Relaxed structures: amorphous Hf66Ta16Al10Si8 oxide

A learned potential made each cell by melting and quenching, and DFT then relaxed it at 0 K.

A cell of the glass, with its volume free (Al3Hf22O67Si3Ta5), relaxed in r2SCAN+rVV10:
100
Lattice="10.7664 0 0 0 10.7664 0 0 0 10.7664" pbc="T T T"
Al 7.91 9.683 0.026
O 4.777 1.819 0.077
O 10.323 7.681 0.1
O 2.314 7.974 0.108
O 10.698 4.943 0.185
O 8.117 5.479 0.212
O 2.419 0.262 0.323
O 5.475 4.082 0.645
Hf 4.351 10.232 0.678
O 8.095 0.628 0.886
Si 9.3 4.761 1.028
Hf 5.216 6.217 0.987
O 10.754 1.245 1.102
O 9.098 3.161 1.132
O 4.56 8.183 1.189
O 8.325 8.773 1.594
O 3.287 3.106 1.811
O 1.083 6.6 1.923
Ta 5.276 2.406 1.996
Hf 1.374 0.223 2.137
Hf 10.111 7.757 2.11
O 5.238 0.568 2.173
O 3.707 5.987 2.316
Hf 2.775 7.759 2.267
O 0.78 9.076 2.338
Hf 9.017 1.542 2.523
O 9.445 5.595 2.484
O 6.431 6.37 2.508
O 3.202 9.864 2.508
O 7.029 2.496 2.656
O 0.848 3.957 3.439
Hf 7.498 9.222 3.396
O 10.592 0.638 3.481
O 2.32 1.367 3.555
O 4.843 3.043 3.777
Hf 2.747 3.584 3.808
O 5.65 9.229 3.82
O 8.187 0.214 3.9
O 8.884 2.87 4.119
Si 6.397 6.29 4.103
Al 4.028 9.599 4.083
Hf 9.965 4.466 4.271
O 3.122 8.078 4.35
O 9.464 8.719 4.254
O 7.447 7.47 4.525
O 7.027 4.9 4.683
Hf 6.757 2.728 4.774
O 5.177 6.439 5.142
Si 2.317 0.952 5.16
Hf 9.932 10.609 5.247
O 3.667 0.026 5.344
O 2.921 4.899 5.295
O 6.309 0.998 5.471
O 9.792 6.05 5.535
O 2.475 2.501 5.615
O 1.089 0.122 5.742
Hf 3.303 6.816 6.045
Hf 8.758 7.62 6.095
O 10.587 3.822 6.239
O 5.206 3.254 6.307
O 1.317 6.804 6.342
O 9.272 1.288 6.419
O 7.76 3.46 6.545
Hf 6.118 5.069 6.705
Hf 5.134 0.569 6.942
O 9.587 9.292 6.897
Hf 3.335 3.657 7.119
O 7.183 6.798 7.18
Ta 0.258 5.544 7.287
O 4.282 5.481 7.338
O 5.905 9.558 7.25
Ta 9.292 2.856 7.452
O 3.206 1.381 7.775
O 3.626 7.893 7.81
O 9.606 6.979 7.931
O 1.673 4.512 7.95
O 6.026 1.389 8.442
O 9.536 4.674 8.387
O 6.691 4.644 8.619
O 10.753 1.674 8.695
O 1.197 9.673 8.803
O 1.094 7.044 8.899
Hf 5.518 8.582 8.89
Hf 10.133 8.708 8.889
O 4.299 3.519 8.992
Hf 1.866 0.839 9.119
Hf 7.92 6.212 9.128
Al 2.502 8.455 9.09
O 8.254 2.53 9.166
O 8.028 8.292 9.47
O 3.859 9.675 9.464
Hf 6.213 2.918 9.557
O 5.901 6.815 9.876
O 9.367 10.309 9.851
O 1.891 2.624 10.108
Hf 9.523 1.494 10.335
O 6.16 9.802 10.475
O 2.878 5.339 10.636
Ta 3.362 3.495 10.667
Ta 1.197 6.344 10.71

A cell of the glass, with its volume free (Al4Hf22O69Si2Ta6), relaxed in r2SCAN+rVV10:
103
Lattice="10.8948 0 0 0 10.8948 0 0 0 10.8948" pbc="T T T"
O 5.936 6.068 0.128
Al 3.004 3.361 0.235
O 8.857 6.851 0.158
O 1.193 3.158 0.436
O 4.773 3.168 0.368
O 9.48 4.419 0.357
O 9.873 1.716 0.823
O 7.148 4.021 0.898
O 5.036 8.67 1.186
O 0.494 10.765 1.169
O 0.461 5.829 1.29
O 1.624 8.216 1.428
O 8.73 9.925 1.441
O 3.36 4.896 1.581
Al 9.648 6.168 1.599
O 7.202 1.752 1.742
Hf 5.392 4.748 1.711
Ta 0.761 1.792 1.772
O 2.767 1.854 1.771
Hf 8.813 3.099 1.82
Hf 2.13 6.345 2.228
O 9.015 5.046 2.824
O 9.161 7.499 2.756
Hf 1.047 9.617 2.76
O 10.776 3.068 2.881
Hf 4.823 8.99 3.005
O 2.985 9.948 3.011
O 6.106 5.949 3.135
Ta 8.516 9.35 3.126
O 5.067 0.327 3.305
O 3.588 7.397 3.446
O 6.767 8.509 3.382
O 1.226 0.758 3.454
O 5.583 3.418 3.501
Ta 3.208 0.979 3.635
Hf 6.639 1.664 3.699
O 8.499 2.569 3.785
O 1.045 7.749 3.935
O 1.839 5.484 4.008
O 10.288 9.626 3.978
Hf 7.758 6.633 4.118
O 7.803 10.829 4.127
O 3.034 2.808 4.304
Hf 9.613 4.038 4.566
O 7.712 4.776 4.874
Hf 5.721 4.775 5.15
O 10.001 6.199 5.166
Ta 2.56 7.195 5.168
O 8.507 8.443 5.218
O 3.187 0.291 5.37
Ta 2.378 4.118 5.438
O 3.819 5.5 5.407
Ta 10.392 8.115 5.523
O 6.851 1.583 5.684
O 0.489 3.887 5.651
O 6.369 6.709 5.697
O 3.848 8.418 5.91
O 1.322 8.71 6.036
Hf 7.957 10.718 6.186
O 9.387 1.438 6.542
O 9.094 4.033 6.689
O 1.752 6.03 6.717
O 6.007 3.823 6.8
O 9.955 9.985 6.75
Hf 2.783 9.91 6.885
O 2.842 3.296 7.04
O 6.718 9.406 7.147
Hf 10.585 5.233 7.208
O 1.217 0.853 7.322
Hf 7.592 2.761 7.263
O 10.182 7.371 7.325
Si 10.474 0.55 7.397
Hf 6.126 7.461 7.555
O 7.306 0.828 7.915
O 3.936 0.032 8.132
O 4.602 6.328 8.053
Al 1.816 2.439 8.157
O 0.563 3.698 8.443
O 2.471 8.469 8.404
O 7.574 6.692 8.648
Hf 2.79 6.304 8.717
O 10.219 0.75 8.972
O 9.633 5.398 9.005
Hf 6.667 10.269 9.137
O 7.332 3.371 9.274
Hf 9.574 7.637 9.288
O 5.596 8.541 9.356
O 8.417 9.312 9.439
O 0.794 6.68 9.545
Si 3.666 0.56 9.636
O 2.847 1.992 9.589
O 2.548 4.679 9.891
O 10.786 9.078 10.095
O 5.204 0.685 10.176
Hf 7.782 5.247 10.151
Hf 0.379 4.756 10.264
Hf 1.851 8.709 10.337
O 7.7 0.61 10.417
O 3.325 7.206 10.53
O 2.816 10.406 10.496
Hf 9.605 10.755 10.639
Al 5.048 7.583 10.717
Hf 6.488 2.189 10.783

A cell of the glass, with its volume free (Al3Hf22O67Si3Ta5), relaxed in r2SCAN+rVV10:
100
Lattice="10.7699 0 0 0 10.7699 0 0 0 10.7699" pbc="T T T"
O 2.79 3.085 0.04
O 6.376 8.353 0.067
O 8.677 5.967 0.342
O 0.526 8.27 0.336
O 1.763 5.411 0.378
Hf 4.744 9.4 0.547
O 6.775 4.349 0.577
Hf 2.785 1.164 0.687
Hf 8.748 3.788 0.708
Hf 6.802 6.47 0.723
O 3.562 7.684 0.905
O 8.732 10.012 1.12
O 1.034 0.23 1.449
Al 2.171 4.044 1.52
Hf 1.744 9.027 1.69
O 4.471 1.963 1.989
Hf 5.602 3.673 2.027
O 3.799 4.607 1.953
O 1.653 2.403 2.1
O 7.632 2.471 2.114
O 3.5 10.232 2.108
O 5.95 10.025 2.203
O 9.774 4.198 2.295
O 5.757 5.827 2.508
O 7.488 7.637 2.465
Hf 7.802 9.59 2.772
O 1.682 5.023 3.027
O 2.133 7.562 3.026
Ta 0.77 1.036 3.232
Hf 4.724 0.51 3.348
O 9.505 0.893 3.275
Hf 3.563 6.057 3.435
Si 8.22 1.919 3.531
O 0.744 9.7 3.557
Al 6.607 6.768 3.762
O 6.047 3.607 3.929
Hf 0.009 4.736 3.902
O 7.044 0.737 3.982
O 2.507 0.762 4.114
O 0.428 2.614 4.36
O 10.323 6.781 4.378
O 5.056 7.388 4.364
O 8.497 3 4.694
Hf 1.069 8.032 4.715
O 3.794 4.644 4.796
O 7.803 8.896 4.773
O 7.562 6.009 5.011
O 4.61 1.964 5.087
Si 4.956 3.585 5.129
O 4.707 10.196 5.084
O 2.703 7.191 5.447
O 0.607 4.758 5.823
Hf 8.85 7.394 5.884
Hf 6.922 10.633 5.909
Hf 3.191 0.76 6.038
Hf 4.361 8.162 6.095
O 10.571 8.677 6.239
O 8.886 0.041 6.26
O 0.934 0.681 6.417
Hf 0.615 2.967 6.42
Hf 7.936 4.096 6.353
O 5.759 4.102 6.451
O 2.675 2.597 6.746
O 9.127 5.649 6.898
O 5.97 9.242 6.911
O 2.83 9.525 6.851
O 6.643 1.371 7.194
O 9.467 2.882 7.212
Ta 10.407 10.381 7.191
O 5.169 6.902 7.485
O 8.256 8.087 7.679
O 4.201 0.563 7.882
O 7.391 4.359 8.266
O 0.871 3.049 8.496
Hf 5.519 5.102 8.464
O 9.779 0.649 8.728
O 3.296 5.05 8.713
Hf 6.498 8.387 8.673
O 0.81 9.53 8.689
Hf 2.836 3.055 8.787
Ta 2.942 10.038 8.786
O 4.977 3.019 8.903
O 10.467 7.074 8.894
Ta 5.877 1.308 8.958
Al 10.011 2.601 8.979
Hf 8.883 5.887 8.963
O 2.281 7.655 9.173
O 4.522 9.017 9.197
O 7.071 10.353 9.213
O 6.961 6.494 9.306
O 2.315 1.036 9.389
Si 0.713 8.087 9.519
O 9.611 4.192 9.64
O 7.227 1.957 10.124
Ta 3.1 6.3 10.291
Hf 8.573 0.458 10.377
O 4.951 5.844 10.393
O 4.745 0.556 10.49
O 2.669 9.823 10.715
O 9.733 2.066 10.763

A cell of the glass, with its volume free (Al3Hf22O67Si3Ta5), relaxed in r2SCAN+rVV10:
100
Lattice="10.8628 0 0 0 10.8628 0 0 0 10.8628" pbc="T T T"
Hf 10.489 6.746 0.073
O 3.288 7.409 0.232
O 6.707 5.034 0.284
O 5.741 8.708 0.251
O 7.987 10.725 0.495
O 9.939 4.833 0.571
O 2.304 4.156 0.745
O 6.147 1.873 0.802
O 10.849 10.818 0.953
O 4.633 10.862 1.001
O 2.386 10.177 1.533
O 9.845 8.159 1.605
Hf 4.157 8.966 1.628
O 9.96 2.571 1.745
O 0.923 6.102 1.655
Ta 2.926 6.206 1.706
O 7.557 7.006 1.688
Hf 7.982 1.766 1.885
Hf 0.538 4.021 1.854
O 4.816 5.781 1.902
Hf 3.38 1.321 2.007
Al 10.822 1.108 2.25
O 1.476 1.976 2.387
Hf 6.696 5.34 2.575
O 2.949 7.69 2.73
O 7.355 3.442 2.794
O 4.192 2.87 2.865
O 9.436 0.463 3.044
Ta 8.919 7.526 3.153
O 9.002 5.505 3.27
O 5.221 8.987 3.268
O 2.868 5.078 3.459
O 3.551 0.363 3.74
O 6.984 1.063 3.707
O 0.5 4.288 3.813
Si 4.074 4.056 3.92
O 8.119 9.135 3.884
O 7.067 6.791 4.059
O 5.573 4.498 4.256
O 10.341 7.551 4.401
O 9.053 2.498 4.67
Hf 8.511 0.184 4.792
Hf 9.592 4.375 4.847
Hf 6.32 8.448 4.768
O 2.193 9.05 4.811
Hf 6.918 2.803 4.902
Al 1.787 4.745 4.945
O 3.29 3.791 5.373
Ta 2.86 10.697 5.373
O 1.681 1.351 5.458
O 7.713 4.473 5.773
O 1.54 6.219 5.834
Hf 0.78 8.082 5.766
O 9.997 9.979 5.875
O 7.11 9.893 6.141
O 0.817 3.779 6.246
O 7.663 1.386 6.327
O 5.384 2.39 6.343
O 5.294 7.768 6.315
O 9.864 5.45 6.549
O 4.356 10.649 6.455
Si 1.255 2.288 6.722
O 8.097 7.537 6.841
O 5.345 5.28 7.129
O 1.498 9.988 7.065
Hf 6.065 0.566 7.229
O 10.701 1.619 7.241
Hf 4.176 3.707 7.291
Hf 8.017 5.653 7.41
Ta 10.686 10.635 7.547
Si 5.163 6.836 7.603
Al 7.73 9.017 7.642
O 2.494 2.249 7.787
Hf 0.649 5.5 7.8
O 0.781 7.586 7.772
O 2.557 4.755 8.07
O 3.802 7.207 8.329
O 9.16 9.753 8.468
O 7.65 4.012 8.701
O 6.441 6.841 8.679
O 6.523 9.859 8.658
O 9.6 5.752 8.998
O 6.018 1.411 9.081
O 0.41 3.557 9.13
Hf 2.255 7.83 9.309
O 4.429 3.524 9.375
O 0.167 0.113 9.45
O 2.879 9.744 9.613
Hf 2.384 3.453 9.723
Hf 9.412 3.84 9.797
O 1.211 6.109 9.803
Hf 6.356 3.232 10.175
O 8.666 7.847 10.264
O 0.568 8.612 10.432
Hf 6.157 10.798 10.546
Hf 9.592 9.692 10.636
O 2.469 1.554 10.718
O 8.277 2.528 10.73
Hf 6.857 7.097 10.7
Ta 1.685 10.673 10.694

A cell of the glass, with its volume free (Al4Hf22O69Si2Ta6), relaxed in r2SCAN+rVV10:
103
Lattice="10.927 0 0 0 10.927 0 0 0 10.927" pbc="T T T"
Hf 6.532 1.845 0.143
O 2.811 7.655 0.12
O 9.945 1.991 0.276
O 5.995 3.978 0.309
O 6.745 6.434 0.508
O 8.983 4.84 0.606
O 4.407 1.809 0.662
O 7.706 8.746 0.931
Ta 0.769 2.155 0.951
O 6.06 10.913 1.052
O 4.494 5.863 1.411
O 1.024 0.416 1.552
O 2.344 3.063 1.616
Hf 4.212 3.804 1.567
Si 6.781 7.643 1.644
O 7.511 2.591 1.727
Hf 7.34 4.847 1.7
O 1.862 5.764 1.714
O 5.338 8.408 1.882
O 3.071 9.48 2.076
Hf 3.356 7.334 2.177
O 0.141 3.208 2.541
Hf 4.792 10.429 2.601
Al 1.672 4.294 2.793
O 7.316 6.711 2.877
O 5.8 4.067 2.987
O 10.527 9.426 3.091
Hf 1.462 10.255 3.095
O 3.353 4.188 3.517
O 8.351 4.54 3.51
O 3.169 0.588 3.705
O 6.097 0.771 3.684
Hf 7.129 2.472 3.685
O 2.061 8.015 3.926
O 4.333 6.833 3.963
O 9.035 1.954 4.14
Hf 10.027 3.727 4.295
O 0.832 4.82 4.278
Si 9.808 8.698 4.301
O 10.192 7.097 4.41
O 4.845 9.498 4.448
O 0.83 0.72 4.506
O 8.249 8.475 4.667
Hf 4.782 4.931 4.792
Hf 8.037 6.367 4.906
Hf 1.094 6.595 5.136
O 6.267 3.357 5.276
O 8.104 10.877 5.441
Hf 3.683 8.14 5.477
Ta 2.657 1.033 5.565
Hf 6.103 10.748 5.585
Hf 9.969 0.84 5.657
O 6.215 6.259 5.729
O 10.354 9.547 5.665
O 9.044 4.838 5.824
O 2.949 5.801 5.765
O 4.561 1.334 5.859
O 2.744 10.099 6.03
O 10.394 2.787 6.1
O 2.163 2.841 6.229
O 1.792 7.944 6.488
O 6.515 9.016 6.476
O 4.444 4.121 6.763
Al 2.752 4.457 6.918
O 0.261 5.932 6.896
Hf 8.494 9.324 6.95
O 0.862 0.665 6.971
O 8.405 7.131 6.97
Hf 5.753 2.624 7.114
Al 9.267 3.728 7.225
O 7.812 2.732 7.317
Hf 1.02 9.565 7.287
O 6.465 0.687 7.398
O 4.339 8.028 7.422
O 9.243 0.244 7.634
Hf 6.331 7.326 7.723
O 3.115 1.245 8.031
O 10.283 8.568 8.009
Hf 1.264 2.34 8.194
Ta 10.121 6.628 8.186
Al 7.965 1.246 8.405
O 1.889 4.223 8.409
O 10.263 2.763 8.541
O 9.19 4.963 8.637
O 6.185 5.53 8.569
O 7.533 8.755 8.756
O 2.067 9.418 8.926
O 3.309 6.341 9.066
O 5.266 2.158 9.229
Ta 3.49 8.243 9.35
O 0.323 6.559 9.65
Ta 3.767 1.103 9.785
O 7.924 2.689 9.769
O 5.387 7.835 9.793
O 7.4 0.344 9.86
O 4.424 10.22 9.862
O 1.865 1.681 10.153
Ta 9.53 3.627 10.237
Hf 5.161 5.648 10.235
Hf 6.58 9.56 10.428
Hf 1.888 5.526 10.481
O 3.556 4.355 10.586
O 0.542 3.959 10.721

A cell of the glass, with its volume free (Al3Hf22O67Si3Ta5), relaxed in r2SCAN+rVV10:
100
Lattice="10.7633 0 0 0 10.7633 0 0 0 10.7633" pbc="T T T"
O 5.175 6.05 0.028
O 3.326 0.048 0.181
Hf 7.287 2.002 0.281
Ta 7.095 5.641 0.301
O 0.781 4.15 0.408
O 5.216 2.033 0.502
O 7.255 7.989 0.733
O 9.044 1.55 0.929
O 7.301 3.915 0.877
Hf 3.546 6.99 1.202
O 0.024 7.663 1.23
O 0.944 10.674 1.247
O 3.057 2.472 2.022
Hf 2.043 4.149 1.984
O 3.882 5.067 2.024
O 2.696 8.584 2
Al 4.87 1.94 2.239
O 9.989 5.521 2.418
O 7.114 5.946 2.428
O 6.837 1.457 2.517
O 1.773 6.133 2.462
Si 0.289 6.751 2.549
O 8.865 9.641 2.591
O 5.064 7.492 2.651
Hf 8.882 0.949 2.76
Hf 7.235 8.22 2.771
Hf 0.353 9.571 2.759
O 4.112 0.55 3.093
O 0.047 1 3.346
O 5.401 3.306 3.304
Hf 5.278 5.299 3.434
Hf 3.952 9.271 3.353
O 8.702 3.258 3.487
Hf 2.218 1.422 3.59
O 1.232 3.459 3.688
O 6.088 9.545 3.748
Ta 8.673 5.132 3.806
O 0.111 7.724 3.81
O 2.04 10.131 3.831
O 8.345 7.25 4.139
Hf 6.965 2.551 4.458
O 8.248 0.871 4.803
O 10.427 9.833 4.812
O 6.968 4.662 4.93
O 3.187 8.279 4.929
O 3.21 2.72 5.021
O 4.209 5.728 4.958
Al 9.496 8.355 5.101
O 9.778 5.319 5.224
O 1.505 1.131 5.543
O 5.66 1.505 5.491
Ta 1.491 3.501 5.696
Hf 6.242 10.274 5.713
Hf 10.225 0.839 5.83
O 7.955 9.014 5.927
Hf 2.128 9.845 5.924
O 3.929 10.669 6.043
O 10.546 2.877 6.125
O 1.438 5.318 6.187
O 5.492 8.455 6.297
Hf 4.011 7.078 6.377
O 7.727 2.657 6.597
O 10.311 7.859 6.595
Hf 4.087 1.908 6.812
Hf 10.466 5.966 7.093
O 5.739 6.087 7.196
O 0.597 10.338 7.179
Hf 6.992 4.424 7.291
O 8.393 5.888 7.315
Hf 7.157 7.635 7.27
O 2.303 2.994 7.448
O 2.652 8.472 7.394
O 6.768 0.224 7.535
O 5.11 3.602 7.546
O 9.262 0.682 7.624
Si 7.823 1.426 7.742
O 3.338 6.281 8.231
Hf 10.291 9.345 8.532
O 4.229 1.129 8.575
O 8.555 8.307 8.56
O 0.173 4.757 8.752
O 0.355 7.326 8.906
O 6.187 8.293 8.907
O 7.603 2.291 9.084
Hf 4.597 4.968 9.072
Ta 2.417 7.836 9.206
Hf 1.512 3.248 9.337
O 6.706 4.87 9.274
O 1.352 9.507 9.686
O 1.244 1.389 9.842
O 3.251 3.868 9.96
Ta 7.441 9.183 10.01
O 9.162 10.031 10.08
Al 4.694 0.727 10.166
O 3.804 8.255 10.298
O 6.387 10.752 10.414
Hf 0.029 5.966 10.481
O 8.816 6.058 10.475
Si 1.762 0.071 10.642
O 2.091 6.427 10.579
